Relaxed point defects in LiSn2Cu3O6 (C2/m)

Each is one defect in a periodic cell, named by the atoms that it adds and removes. Nearby atoms may have rearranged, and its site needn't be the most stable one. Unless it was free, the lattice is the bulk crystal's, which may come from another functional.

O in place of one Sn atom (Cu24Li8O49Sn15, charge -2, atomic moments summing to 2 μB), loosely relaxed in r2SCAN:
96
Lattice="-10.9058 0 0.0276 -5.4529 9.4479 0.0138 3.6564 0 -11.5894" pbc="T T T"
Sn -9.921 7.903 -11.552
O 0.078 0.024 -10.562
O -2.717 1.61 -10.577
O -5.306 0.002 -10.484
O -0.001 3.071 -10.529
O -2.523 4.706 -10.538
O -10.933 6.439 -10.481
O -5.454 6.384 -10.496
O -2.762 7.736 -10.508
O -8.128 7.83 -10.537
O -8.249 1.197 -10.415
O -5.097 3.205 -10.435
O -8.322 4.996 -10.448
Cu -2.656 1.642 -8.751
Cu -5.69 3.117 -8.771
Cu 0.014 0.014 -8.735
Cu -8.225 1.403 -8.652
Cu -0.078 3.068 -8.718
Cu -2.639 4.714 -8.718
Cu -8.197 4.877 -8.693
Cu -10.903 6.408 -8.66
Cu -5.448 6.414 -8.685
Cu -8.142 7.746 -8.711
Cu -2.716 7.831 -8.688
Cu -10.888 9.39 -8.661
O -7.564 3.137 -8.646
O -2.683 1.632 -6.898
O -5.431 3.046 -6.872
O 0.021 3.093 -6.88
O -2.82 4.726 -6.883
O -8.158 7.802 -6.856
O -5.542 9.442 -6.867
O -8.206 1.478 -6.767
O -8.274 4.791 -6.824
O -10.888 6.368 -6.815
O -5.436 6.354 -6.847
O -2.705 7.817 -6.841
O -10.986 9.426 -6.82
Sn -9.083 3.14 -5.851
Sn -3.653 3.136 -5.85
Li -3.641 0 -5.821
Sn -6.373 1.556 -5.789
Sn -0.91 1.577 -5.819
Li -6.379 4.712 -5.779
Li -0.914 4.713 -5.778
Sn -9.105 6.31 -5.756
Sn -3.65 6.288 -5.81
Sn -11.831 7.87 -5.756
Sn -6.373 7.873 -5.805
Li -3.657 9.433 -5.774
O -1.76 0.002 -4.772
O -4.573 1.631 -4.752
O -7.314 3.093 -4.775
O -1.881 3.082 -4.779
O -4.473 4.708 -4.765
O -10.047 1.659 -4.742
O -9.926 4.702 -4.746
O -12.776 6.343 -4.726
O -7.312 6.382 -4.719
O -10.041 7.813 -4.705
O -4.59 7.807 -4.746
O -12.627 9.435 -4.676
Cu -9.883 1.52 -2.905
Cu -4.459 1.657 -2.899
Cu -7.272 3.076 -2.926
Cu -2.011 3.051 -2.929
Cu -4.484 4.696 -2.914
Cu -9.882 4.835 -2.904
Cu -12.772 6.388 -2.886
Cu -7.3 6.386 -2.876
Cu -9.977 7.769 -2.857
Cu -4.511 7.823 -2.898
Cu -7.304 9.426 -2.915
Cu -7.303 0.015 -2.849
O -1.963 3.138 -1.165
O -9.883 1.402 -1.144
O -4.451 1.605 -1.074
O -7.175 3.079 -1.111
O -4.619 4.724 -1.09
O -9.869 4.883 -1.143
O -12.69 6.401 -1.077
O -7.204 6.394 -1.057
O -4.465 7.785 -1.07
O -7.349 9.411 -1.1
O -7.308 0.026 -1.029
O -9.967 7.818 -1.038
Li -10.87 0.113 -0.062
Li -5.428 0.006 0.009
Sn -2.563 1.638 -0.01
Sn -8.278 1.654 -0.008
Sn -5.411 3.104 -0.031
Li -13.49 4.64 -0.046
Li -8.263 4.676 -0.045
Sn -10.88 6.166 -0.022
Sn -5.424 6.296 -0.009
Sn -8.194 7.892 0.021

O in place of one Sn atom (Cu24Li8O49Sn15, charge -4), loosely relaxed in r2SCAN:
96
Lattice="-10.9058 0 0.0276 -5.4529 9.4479 0.0138 3.6564 0 -11.5894" pbc="T T T"
Sn -1.848 3.088 -11.574
Sn -4.86 1.763 -11.446
O 0.212 0.089 -10.561
O -8.11 7.839 -10.556
O -2.776 1.585 -10.541
O -0.019 3.059 -10.533
O -2.471 4.748 -10.499
O -10.888 6.436 -10.521
O -5.437 6.432 -10.499
O -2.74 7.781 -10.536
O -10.768 9.396 -10.459
O -8.157 1.255 -10.412
O -4.874 3.431 -10.354
O -8.289 4.936 -10.422
O -6.91 2.179 -10.181
Cu 0.158 0.084 -8.724
Cu -2.757 1.67 -8.722
Cu 0.006 3.037 -8.716
Cu -2.8 4.695 -8.704
Cu -8.233 4.865 -8.657
Cu -10.839 6.436 -8.692
Cu -5.421 6.358 -8.686
Cu -8.165 7.757 -8.727
Cu -2.718 7.892 -8.702
Cu -8.303 1.291 -8.588
Cu -5.337 3.219 -8.65
Cu -10.937 9.387 -8.65
O -0.097 0.009 -6.879
O -2.727 1.643 -6.865
O 0.015 3.1 -6.87
O -8.164 7.809 -6.864
O -5.547 0.01 -6.815
O -8.186 1.596 -6.771
O -5.48 3.103 -6.796
O -8.248 4.72 -6.809
O -2.833 4.732 -6.85
O -10.882 6.382 -6.837
O -5.433 6.354 -6.838
O -2.699 7.827 -6.84
Li -3.654 0.009 -5.806
Li 1.796 0.017 -5.778
Sn -6.389 1.578 -5.755
Sn -0.937 1.585 -5.828
Sn -9.112 3.151 -5.777
Sn -3.668 3.157 -5.803
Li -6.385 4.722 -5.791
Li -0.926 4.73 -5.815
Sn -9.099 6.305 -5.789
Sn -3.649 6.307 -5.798
Sn -11.822 7.88 -5.756
Sn -6.38 7.881 -5.82
O -1.772 0.002 -4.785
O -10.069 1.639 -4.752
O -1.873 3.097 -4.779
O -9.963 4.734 -4.757
O -4.594 7.834 -4.763
O -4.59 1.64 -4.729
O -7.336 3.094 -4.715
O -4.48 4.739 -4.736
O -12.764 6.35 -4.737
O -7.314 6.379 -4.743
O -10.031 7.814 -4.718
O -12.65 9.442 -4.68
Cu -1.801 0 -2.937
Cu -9.95 1.514 -2.911
Cu -4.545 1.66 -2.875
Cu -7.312 3.047 -2.868
Cu -1.917 3.097 -2.925
Cu -4.542 4.692 -2.89
Cu -9.939 4.846 -2.906
Cu -12.714 6.377 -2.893
Cu -7.283 6.397 -2.891
Cu -9.982 7.786 -2.857
Cu -4.538 7.85 -2.912
Cu -7.318 0.066 -2.837
O -9.957 1.36 -1.152
O -1.876 -0.001 -1.117
O -7.261 3.08 -1.059
O -1.943 3.201 -1.148
O -4.678 4.691 -1.075
O -9.86 4.902 -1.138
O -12.671 6.409 -1.082
O -7.186 6.413 -1.064
O -4.466 7.781 -1.087
O -7.356 0.092 -1.019
O -4.493 1.618 -1.049
O -9.966 7.845 -1.028
Li 0.028 0.014 -0.165
Sn -2.585 1.684 -0.077
Li -8.233 4.734 -0.113
Li -5.511 0.028 -0.029
Li -13.48 4.668 0.024
Sn -10.884 6.142 0.018
Sn -5.402 6.301 -0.003
Sn -13.552 7.937 -0.003
Sn -8.188 7.908 -0.003

O in place of one Sn atom (Cu24Li8O49Sn15, charge -1, atomic moments summing to 3 μB), loosely relaxed in r2SCAN:
96
Lattice="-10.9058 0 0.0276 -5.4529 9.4479 0.0138 3.6564 0 -11.5894" pbc="T T T"
Sn -9.931 7.892 -11.551
O 0.061 0.015 -10.566
O -2.729 1.599 -10.571
O -0.018 3.064 -10.516
O -5.131 3.197 -10.455
O -2.549 4.707 -10.541
O -8.328 4.981 -10.453
O -10.938 6.416 -10.495
O -5.457 6.382 -10.498
O -2.76 7.739 -10.516
O -8.136 7.827 -10.545
O -10.772 9.437 -10.472
O -8.264 1.194 -10.407
Cu -5.627 3.106 -8.759
Cu -0.005 0.009 -8.738
Cu -8.218 1.434 -8.65
Cu -2.667 1.632 -8.746
O -7.504 3.145 -8.66
Cu -0.078 3.062 -8.703
Cu -2.657 4.721 -8.719
Cu -8.193 4.857 -8.701
Cu -10.921 6.412 -8.672
Cu -5.433 6.416 -8.686
Cu -8.131 7.774 -8.72
Cu -2.708 7.813 -8.694
Cu -10.881 9.39 -8.661
O -0.084 0.001 -6.884
O -2.681 1.633 -6.893
O -5.419 3.059 -6.861
O 0.023 3.099 -6.864
O -2.805 4.728 -6.88
O -8.144 7.814 -6.868
O -8.199 1.5 -6.765
O -8.277 4.783 -6.832
O -10.883 6.378 -6.829
O -5.425 6.355 -6.846
O -2.694 7.819 -6.847
O -10.979 9.439 -6.82
Li -3.635 0.013 -5.82
Sn -6.368 1.567 -5.792
Sn -0.909 1.577 -5.819
Sn -9.08 3.143 -5.835
Sn -3.641 3.141 -5.848
Li -6.37 4.72 -5.811
Li -0.904 4.722 -5.794
Sn -9.097 6.325 -5.785
Sn -3.637 6.293 -5.813
Sn -11.821 7.878 -5.765
Sn -6.366 7.877 -5.811
Li -3.65 9.435 -5.799
O -1.745 0.002 -4.761
O -7.307 3.099 -4.764
O -1.879 3.072 -4.758
O -4.451 4.715 -4.754
O -4.571 1.643 -4.739
O -10.046 1.658 -4.73
O -9.911 4.722 -4.742
O -12.763 6.355 -4.723
O -7.312 6.384 -4.729
O -10.034 7.812 -4.704
O -4.582 7.813 -4.747
O -12.62 9.442 -4.674
Cu -7.335 0.022 -2.854
Cu -9.871 1.444 -2.905
Cu -4.46 1.688 -2.891
Cu -2.061 3.037 -2.914
Cu -7.253 3.078 -2.922
Cu -4.482 4.686 -2.908
Cu -9.841 4.904 -2.904
Cu -12.761 6.397 -2.887
Cu -7.314 6.383 -2.887
Cu -9.974 7.733 -2.861
Cu -4.515 7.843 -2.901
Cu -7.284 9.424 -2.909
O -1.985 3.133 -1.16
O -9.871 4.885 -1.151
O -9.892 1.376 -1.15
O -4.461 1.61 -1.07
O -7.186 3.064 -1.112
O -4.636 4.713 -1.09
O -12.689 6.399 -1.083
O -7.211 6.398 -1.071
O -4.468 7.777 -1.078
O -7.364 9.415 -1.101
O -7.327 0.023 -1.037
O -9.971 7.805 -1.046
Li -10.87 0.092 -0.022
Sn -8.288 1.646 0.003
Sn -2.58 1.628 0.006
Sn -5.432 3.101 -0.016
Li -13.519 4.642 -0.021
Li -8.268 4.669 -0.025
Sn -10.886 6.166 -0.01
Sn -5.437 6.291 -0.013
Sn -8.196 7.889 0.022
Li -10.892 9.446 0.013

O in place of one Sn atom (Cu24Li8O49Sn15, charge -3, atomic moments summing to 1 μB), loosely relaxed in r2SCAN:
96
Lattice="-10.9058 0 0.0276 -5.4529 9.4479 0.0138 3.6564 0 -11.5894" pbc="T T T"
O 0.161 0.072 -10.56
O -2.745 1.606 -10.553
O -8.135 7.849 -10.551
O -0.015 3.052 -10.534
O -2.538 4.74 -10.51
O -10.925 6.438 -10.51
O -5.454 6.411 -10.497
O -2.774 7.773 -10.514
O -10.781 9.436 -10.485
O -8.267 1.188 -10.414
O -5.094 3.267 -10.439
O -8.314 4.947 -10.43
O -7.323 2.154 -9.79
Cu 0.093 0.059 -8.733
Cu -2.762 1.674 -8.725
Cu 0.025 3.039 -8.718
Cu -5.212 3.16 -8.675
Cu -2.77 4.712 -8.7
Cu -8.267 4.884 -8.664
Cu -10.833 6.419 -8.686
Cu -5.419 6.372 -8.686
Cu -8.172 7.776 -8.722
Cu -2.741 7.839 -8.689
Cu -10.849 9.418 -8.669
Cu -8.487 1.167 -8.559
O -0.075 0.018 -6.889
O -2.691 1.657 -6.869
O 0.049 3.092 -6.878
O -2.806 4.747 -6.852
O -8.138 7.82 -6.862
O -5.519 0.015 -6.841
O -8.181 1.594 -6.776
O -5.421 3.11 -6.833
O -8.239 4.726 -6.819
O -10.862 6.386 -6.838
O -5.406 6.37 -6.843
O -2.681 7.839 -6.842
Li -3.626 0.014 -5.804
Sn -6.354 1.59 -5.795
Sn -0.908 1.592 -5.818
Sn -9.09 3.162 -5.767
Sn -3.634 3.166 -5.797
Li -11.809 4.744 -5.769
Li -6.363 4.732 -5.809
Sn -9.079 6.313 -5.79
Sn -3.629 6.317 -5.79
Sn -11.792 7.89 -5.766
Sn -6.357 7.886 -5.814
Li -9.077 0.025 -5.664
O -1.739 0.009 -4.779
O -7.291 3.107 -4.752
O -1.84 3.111 -4.778
O -9.943 4.743 -4.757
O -4.573 7.844 -4.754
O -7.163 0.012 -4.714
O -4.569 1.645 -4.749
O -10.049 1.655 -4.724
O -4.456 4.744 -4.734
O -12.743 6.372 -4.739
O -7.291 6.379 -4.748
O -10.009 7.825 -4.72
Cu -7.257 0.045 -2.861
Cu -9.991 1.568 -2.869
Cu -4.568 1.661 -2.9
Cu -7.236 3.086 -2.909
Cu -1.888 3.088 -2.927
Cu -4.536 4.708 -2.887
Cu -9.933 4.86 -2.91
Cu -12.712 6.413 -2.897
Cu -7.273 6.396 -2.899
Cu -9.991 7.792 -2.858
Cu -4.541 7.846 -2.902
Cu -7.235 9.446 -2.916
O -9.961 1.424 -1.098
O -4.532 1.617 -1.071
O -7.211 3.096 -1.095
O -1.95 3.182 -1.149
O -4.66 4.714 -1.063
O -9.873 4.916 -1.144
O -12.695 6.416 -1.084
O -7.193 6.419 -1.072
O -4.484 7.799 -1.073
O -7.343 9.439 -1.09
O -7.342 0.069 -1.037
O -9.985 7.851 -1.025
Li -10.849 0.029 -0.155
Sn -2.658 1.666 -0.131
Li -8.295 4.68 -0.065
Li -5.49 0.005 -0.028
Sn -8.345 1.691 0.019
Sn -5.477 3.119 0.009
Li -13.482 4.666 0.004
Sn -10.905 6.146 0.009
Sn -5.431 6.309 -0.002
Sn -13.575 7.92 0.012
Sn -8.209 7.888 -0.008

Li in place of one O atom (Cu24Li9O47Sn16, charge -1), loosely relaxed in r2SCAN:
96
Lattice="-10.9058 0 0.0276 -5.4529 9.4479 0.0138 3.6564 0 -11.5894" pbc="T T T"
Sn 0.911 1.566 -11.569
Sn -7.272 3.159 -11.555
Li 0.88 4.698 -11.557
Sn -1.841 6.224 -11.574
Sn -4.55 7.835 -11.566
Sn -10.095 7.905 -11.275
Sn -4.616 1.491 -11.187
O -8.235 1.646 -10.489
O -0.059 3.037 -10.525
O -5.559 3.356 -10.497
O -8.158 4.724 -10.508
O -2.721 4.662 -10.525
O -11.049 6.02 -10.455
O -5.501 6.352 -10.524
O -2.785 7.763 -10.518
O -2.568 1.603 -10.432
O -7.998 7.781 -10.394
O -5.272 9.426 -10.426
Li -7.143 9.424 -10.2
Cu -5.235 0.56 -8.853
Cu -8.188 1.65 -8.657
Cu -0.001 3.081 -8.677
Cu -8.187 4.719 -8.664
Cu -2.743 4.7 -8.687
Cu -5.453 6.341 -8.678
Cu -2.79 7.798 -8.69
Cu 0.313 0.002 -8.585
Cu -2.738 1.762 -8.608
Cu -5.534 3.25 -8.647
Cu -10.983 6.116 -8.639
Cu -8.09 7.625 -8.594
O -5.557 0.047 -6.948
O -2.7 7.827 -6.856
O -0.028 0.021 -6.778
O -8.154 1.659 -6.815
O -2.672 1.662 -6.784
O -5.435 3.147 -6.791
O 0.055 3.082 -6.825
O -8.244 4.719 -6.812
O -2.785 4.744 -6.84
O -10.872 6.353 -6.814
O -5.401 6.379 -6.829
O -8.13 7.815 -6.786
Li -3.619 0.018 -5.812
Sn -6.356 1.58 -5.793
Sn -3.63 3.184 -5.775
Sn -9.084 6.294 -5.769
Sn -3.61 6.319 -5.773
Sn -11.801 7.922 -5.822
Sn -6.341 7.876 -5.752
Li -9.074 0.015 -5.707
Sn -0.887 1.597 -5.735
Sn -9.073 3.154 -5.728
Li -6.349 4.74 -5.745
Li -11.808 4.755 -5.731
O -4.561 1.644 -4.753
O -10.019 7.837 -4.757
O -7.191 0.014 -4.728
O -1.738 0.005 -4.726
O -1.846 3.125 -4.713
O -9.924 4.738 -4.712
O -4.453 4.752 -4.725
O -12.741 6.43 -4.69
O -7.298 6.36 -4.71
O -4.563 7.814 -4.71
O -10.025 1.668 -4.636
O -7.312 3.046 -4.65
Cu -7.48 0.092 -2.878
Cu -4.475 1.708 -2.927
Cu -1.852 3.105 -2.877
Cu -4.561 4.704 -2.898
Cu -10.055 4.754 -2.888
Cu -7.297 6.376 -2.872
Cu -9.934 7.729 -2.925
Cu -4.596 7.733 -2.87
Cu -7.343 9.425 -2.884
Cu -9.924 1.636 -2.778
Cu -7.375 2.897 -2.784
Cu -12.764 6.485 -2.824
O -4.503 1.602 -1.091
O -4.713 4.64 -1.087
O -10.17 4.748 -1.075
O -4.65 7.736 -1.058
O -9.968 7.808 -1.083
Li -11.028 9.437 -1.13
O -7.46 0.068 -1.039
O -1.818 3.072 -1.048
O -7.3 6.316 -1.041
O -12.75 6.464 -0.975
O -7.416 9.427 -1.049
O -10.014 1.591 -0.933
O -7.33 2.948 -0.934
Li -5.553 9.393 -0.32
Sn -5.518 3.101 -0.005
Li -8.231 4.68 0.01
Sn -10.969 6.298 0.015

Li in place of one Sn atom (Cu24Li9O48Sn15, charge -3), loosely relaxed in r2SCAN:
96
Lattice="-10.9058 0 0.0276 -5.4529 9.4479 0.0138 3.6564 0 -11.5894" pbc="T T T"
Li -7.266 3.136 -11.557
O 0.095 0.026 -10.54
O -8.189 1.539 -10.469
O -2.766 1.616 -10.534
O -5.383 3.133 -10.475
O -0.043 3.08 -10.503
O -2.599 4.717 -10.514
O -8.17 4.76 -10.473
O -10.931 6.388 -10.49
O -5.453 6.385 -10.49
O -8.168 7.791 -10.522
O -2.76 7.786 -10.508
O -10.792 9.422 -10.473
Cu 0.032 0.02 -8.709
Cu -8.189 1.586 -8.679
Cu -2.737 1.659 -8.702
Cu -5.362 3.069 -8.687
Cu 0.002 3.084 -8.682
Cu -2.727 4.706 -8.688
Cu -8.22 4.778 -8.683
Cu -10.87 6.378 -8.662
Cu -5.427 6.382 -8.671
Cu -8.16 7.763 -8.69
Cu -2.719 7.823 -8.68
Cu -10.889 9.436 -8.653
O -0.069 0.006 -6.857
O -5.512 0 -6.819
O -8.135 1.634 -6.82
O -2.681 1.64 -6.848
O -5.403 3.089 -6.83
O 0.036 3.101 -6.836
O -8.247 4.727 -6.825
O -2.796 4.727 -6.839
O -10.865 6.367 -6.814
O -5.41 6.358 -6.827
O -8.139 7.81 -6.836
O -2.681 7.822 -6.83
Li -9.078 0.016 -5.769
Li -3.626 0.003 -5.783
Sn -6.351 1.581 -5.779
Sn -0.901 1.579 -5.789
Sn -9.076 3.15 -5.771
Sn -3.624 3.146 -5.783
Li -6.354 4.721 -5.798
Sn -9.078 6.299 -5.77
Sn -3.624 6.303 -5.784
Sn -11.801 7.879 -5.752
Sn -6.356 7.88 -5.789
Li -11.8 4.721 -5.742
O -7.18 0.006 -4.709
O -1.739 0 -4.748
O -10.021 1.635 -4.72
O -4.568 1.639 -4.718
O -7.286 3.102 -4.731
O -1.846 3.087 -4.734
O -9.909 4.726 -4.715
O -4.452 4.728 -4.725
O -12.745 6.358 -4.712
O -7.291 6.367 -4.726
O -10.017 7.809 -4.702
O -4.57 7.82 -4.735
Cu -7.281 0.021 -2.856
Cu -9.968 1.584 -2.861
Cu -4.512 1.656 -2.864
Cu -7.255 3.087 -2.886
Cu -1.885 3.067 -2.876
Cu -4.524 4.709 -2.876
Cu -9.937 4.779 -2.857
Cu -12.728 6.38 -2.867
Cu -7.283 6.377 -2.877
Cu -4.534 7.82 -2.886
Cu -7.267 9.438 -2.888
Cu -9.999 7.766 -2.847
O -9.967 1.532 -1.07
O -7.211 3.082 -1.065
O -1.864 3.13 -1.087
O -9.985 4.767 -1.068
O -4.491 7.784 -1.058
O -7.365 9.421 -1.067
O -7.346 0.027 -1.024
O -4.485 1.619 -1.032
O -4.651 4.717 -1.05
O -12.704 6.383 -1.049
O -7.225 6.389 -1.049
O -9.991 7.791 -1.015
Li -10.905 0.154 0.025
Sn -8.297 1.638 0.018
Sn -2.611 1.634 0.006
Sn -5.457 3.111 0.012
Li -13.502 4.641 0.03
Li -8.317 4.641 0.021
Sn -10.908 6.156 0.028
Sn -5.455 6.301 0.014
Sn -13.607 7.887 0.033
Sn -8.206 7.889 0.019
Li -10.909 9.444 0.025

Li in place of one Sn atom (Cu24Li9O48Sn15, charge -2, atomic moments summing to 1.1 μB), loosely relaxed in r2SCAN:
96
Lattice="-10.9058 0 0.0276 -5.4529 9.4479 0.0138 3.6564 0 -11.5894" pbc="T T T"
Li -7.262 3.136 -11.559
Li -4.662 4.639 -11.566
O 0.1 0.026 -10.54
O -8.19 1.544 -10.468
O -2.767 1.619 -10.533
O -5.39 3.129 -10.474
O -0.04 3.081 -10.503
O -2.599 4.717 -10.513
O -8.163 4.759 -10.472
O -10.93 6.39 -10.488
O -5.457 6.383 -10.491
O -8.168 7.788 -10.519
O -2.761 7.783 -10.507
O -10.793 9.424 -10.473
Cu 0.04 0.02 -8.711
Cu -8.189 1.591 -8.682
Cu -2.739 1.665 -8.702
Cu -5.361 3.061 -8.689
Cu -0.001 3.084 -8.683
Cu -2.726 4.706 -8.688
Cu -8.221 4.778 -8.687
Cu -10.875 6.381 -8.662
Cu -5.426 6.381 -8.673
Cu -8.159 7.759 -8.69
Cu -2.72 7.817 -8.68
Cu -10.889 9.437 -8.654
O -0.069 0.007 -6.86
O -5.515 -0.001 -6.821
O -8.134 1.637 -6.825
O -2.681 1.642 -6.849
O -5.404 3.086 -6.833
O 0.04 3.099 -6.838
O -8.253 4.727 -6.83
O -2.798 4.728 -6.841
O -10.862 6.369 -6.815
O -5.41 6.359 -6.83
O -8.136 7.807 -6.839
O -2.681 7.82 -6.833
Li -9.078 0.014 -5.768
Li -3.625 0.004 -5.783
Sn -6.349 1.58 -5.776
Sn -0.901 1.58 -5.791
Sn -9.077 3.148 -5.77
Sn -3.625 3.148 -5.783
Li -6.354 4.721 -5.797
Sn -9.078 6.301 -5.77
Sn -3.625 6.302 -5.783
Sn -11.803 7.879 -5.751
Sn -6.353 7.879 -5.788
Li -11.802 4.722 -5.742
O -7.179 0.007 -4.706
O -1.735 -0.001 -4.744
O -10.022 1.638 -4.715
O -4.568 1.641 -4.717
O -7.29 3.1 -4.729
O -1.846 3.085 -4.732
O -9.904 4.727 -4.709
O -4.452 4.728 -4.724
O -12.745 6.359 -4.709
O -7.294 6.368 -4.723
O -10.019 7.806 -4.699
O -4.571 7.818 -4.732
Cu -7.285 0.021 -2.855
Cu -9.965 1.591 -2.857
Cu -4.512 1.662 -2.864
Cu -7.252 3.083 -2.884
Cu -1.889 3.064 -2.876
Cu -4.527 4.708 -2.877
Cu -9.94 4.78 -2.853
Cu -12.731 6.383 -2.866
Cu -7.28 6.38 -2.877
Cu -4.534 7.814 -2.885
Cu -7.266 9.439 -2.885
Cu -9.998 7.76 -2.847
O -9.966 1.538 -1.071
O -7.213 3.082 -1.064
O -1.858 3.127 -1.09
O -4.653 4.716 -1.051
O -9.992 4.763 -1.068
O -7.226 6.39 -1.051
O -4.492 7.782 -1.058
O -7.365 9.423 -1.066
O -7.349 0.026 -1.025
O -4.485 1.62 -1.033
O -12.701 6.382 -1.048
O -9.989 7.788 -1.019
Li -10.906 0.155 0.025
Sn -8.293 1.638 0.02
Sn -2.615 1.637 0.003
Sn -5.456 3.113 0.012
Li -13.499 4.639 0.026
Sn -10.908 6.163 0.026
Sn -5.454 6.298 0.013
Sn -13.609 7.886 0.032
Sn -8.204 7.886 0.019
Li -10.909 9.445 0.025

Cu in place of one O atom (Cu25Li8O47Sn16, charge +1), loosely relaxed in r2SCAN:
96
Lattice="-10.9058 0 0.0276 -5.4529 9.4479 0.0138 3.6564 0 -11.5894" pbc="T T T"
Li -9.966 4.73 -11.553
Sn -4.518 7.877 -11.547
Sn -4.528 1.637 -11.399
Sn -7.21 3.172 -11.416
O 0.111 0.001 -10.51
O -8.189 1.6 -10.461
O -2.656 1.627 -10.504
O 0 3.092 -10.52
O -2.66 4.7 -10.514
O -8.123 4.777 -10.477
O -5.465 6.291 -10.509
O -10.93 6.376 -10.491
O -8.195 7.83 -10.506
O -2.761 7.761 -10.487
O -10.845 9.436 -10.449
Cu -4.742 4.309 -10.243
Cu -5.688 2.692 -8.858
Cu -0.001 0.023 -8.672
Cu -2.598 1.631 -8.669
Cu -0.009 3.046 -8.677
Cu -2.677 4.716 -8.664
Cu -5.453 6.34 -8.664
Cu -10.912 6.378 -8.651
Cu -8.175 7.793 -8.67
Cu -8.14 1.591 -8.635
Cu -8.173 4.755 -8.641
Cu -2.707 7.758 -8.649
Cu -10.972 9.415 -8.628
O -5.412 2.956 -6.948
O -0.072 -0.001 -6.832
O -8.159 1.59 -6.805
O -2.663 1.606 -6.839
O 0.038 3.047 -6.839
O -8.251 4.696 -6.808
O -2.803 4.697 -6.839
O -10.876 6.349 -6.815
O -5.42 6.341 -6.839
O -8.153 7.793 -6.838
O -2.693 7.776 -6.814
O -11 9.392 -6.799
Sn -6.359 1.533 -5.777
Sn -9.091 3.119 -5.755
Sn -3.656 3.106 -5.825
Li -6.377 4.7 -5.788
Li -0.914 4.694 -5.784
Sn -9.092 6.282 -5.768
Sn -3.647 6.263 -5.768
Sn -6.365 7.865 -5.796
Li -9.086 9.42 -5.755
Sn -0.906 1.563 -5.74
Sn -11.824 7.838 -5.719
Li -3.638 9.417 -5.734
O -4.501 4.671 -4.752
O -4.576 1.609 -4.734
O -7.289 3.054 -4.726
O -1.884 3.064 -4.707
O -9.946 4.701 -4.725
O -12.769 6.312 -4.688
O -7.298 6.355 -4.737
O -10.029 7.778 -4.686
O -4.59 7.779 -4.718
O -12.638 9.425 -4.657
O -7.19 9.419 -4.699
O -10.032 1.64 -4.647
Cu -4.535 1.644 -2.899
Cu -7.202 2.903 -2.895
Cu -1.766 3.103 -2.86
Cu -10.236 4.673 -2.909
Cu -4.571 4.689 -2.906
Cu -12.736 6.322 -2.856
Cu -7.186 6.535 -2.925
Cu -9.966 7.782 -2.853
Cu -4.573 7.789 -2.882
Cu -7.265 9.406 -2.862
Cu -7.299 0.07 -2.827
Cu -9.963 1.718 -2.799
Li -8.179 4.755 -1.209
O -4.473 1.639 -1.063
O -7.216 3.07 -1.052
O -10.125 4.732 -1.057
O -4.641 4.73 -1.055
O -7.213 6.408 -1.087
O -7.395 0.078 -0.98
O -9.915 1.721 -0.951
O -1.71 3.086 -1.006
O -12.713 6.387 -1.024
O -9.946 7.8 -1.01
O -4.527 7.829 -1.043
O -7.33 9.439 -1.02
Li -10.897 0.02 0.002
Li -5.458 0.014 0.008
Sn -2.7 1.581 0.005
Sn -5.417 3.135 -0.007
Sn -10.939 6.317 0.018
Sn -5.446 6.306 0.012
Sn -13.646 7.907 0.032

Cu in place of one O atom (Cu25Li8O47Sn16, charge -1), loosely relaxed in r2SCAN:
96
Lattice="-10.9058 0 0.0276 -5.4529 9.4479 0.0138 3.6564 0 -11.5894" pbc="T T T"
Sn 0.971 1.581 -11.568
Li 0.908 4.736 -11.579
Sn -4.546 7.869 -11.551
Sn -7.187 3.229 -11.349
Sn -4.54 1.652 -11.23
O -2.512 1.551 -10.524
O 0.006 3.109 -10.524
O -2.666 4.688 -10.537
O -8.311 4.923 -10.489
O -5.507 6.294 -10.516
O -10.96 6.372 -10.512
O -2.796 7.734 -10.483
O -8.228 7.878 -10.528
O -10.943 9.343 -10.457
O -5.348 9.437 -10.488
O -8.221 1.549 -10.44
Cu -5.016 4.262 -10.169
Cu 0.024 0.034 -8.664
Cu -2.521 1.57 -8.671
Cu -4.982 2.435 -8.732
Cu 0.027 3.041 -8.684
Cu -2.84 4.645 -8.7
Cu -8.328 4.861 -8.665
Cu -10.887 6.39 -8.677
Cu -5.456 6.359 -8.679
Cu -8.189 7.843 -8.691
Cu -2.718 7.799 -8.651
Cu -8.213 1.503 -8.619
Cu -10.996 9.34 -8.632
O -5.372 2.965 -6.9
O -2.805 4.689 -6.853
O -0.04 0.005 -6.818
O -8.152 1.579 -6.783
O -2.622 1.603 -6.817
O 0.056 3.046 -6.839
O -8.234 4.705 -6.829
O -5.415 6.347 -6.85
O -10.87 6.367 -6.837
O -8.137 7.816 -6.849
O -2.69 7.8 -6.811
O -10.991 9.394 -6.794
Sn -6.347 1.538 -5.77
Sn -9.069 3.126 -5.761
Sn -3.621 3.103 -5.794
Li -6.356 4.697 -5.841
Li -0.892 4.702 -5.841
Sn -9.079 6.293 -5.8
Sn -3.635 6.262 -5.794
Sn -6.349 7.871 -5.801
Li -9.069 9.429 -5.766
Sn -0.877 1.566 -5.718
Sn -11.815 7.849 -5.716
Li -14.524 9.426 -5.7
O -9.944 4.719 -4.779
O -4.484 4.684 -4.755
O -7.288 6.353 -4.758
O -4.55 1.584 -4.733
O -7.276 3.063 -4.716
O -1.854 3.076 -4.688
O -12.753 6.303 -4.726
O -10.01 7.781 -4.701
O -4.573 7.774 -4.732
O -7.171 9.413 -4.694
O -10.006 1.652 -4.629
O -12.622 9.432 -4.635
Cu -10.233 4.824 -2.973
Cu -4.492 1.616 -2.902
Cu -7.237 2.897 -2.87
Cu -4.557 4.708 -2.91
Cu -12.756 6.338 -2.893
Cu -7.215 6.5 -2.932
Cu -9.955 7.784 -2.859
Cu -4.594 7.769 -2.895
Cu -7.265 9.385 -2.856
Cu -7.333 0.112 -2.797
Cu -9.885 1.668 -2.766
Cu -1.76 3.115 -2.832
O -10.193 4.848 -1.156
O -4.438 1.647 -1.08
Li -8.236 4.727 -1.11
O -4.651 4.72 -1.07
O -12.761 6.44 -1.073
O -7.251 6.392 -1.095
O -4.582 7.798 -1.066
O -7.427 0.105 -0.951
O -7.234 3.053 -1.029
O -1.696 3.084 -0.989
O -9.971 7.833 -1.014
O -7.345 9.419 -1.024
O -9.887 1.683 -0.929
Li -5.475 0.018 0
Li -10.891 0.058 0
Sn -5.43 3.118 -0.009
Sn -10.994 6.339 0.001
Sn -5.481 6.28 0.014
Sn -13.692 7.919 0.005
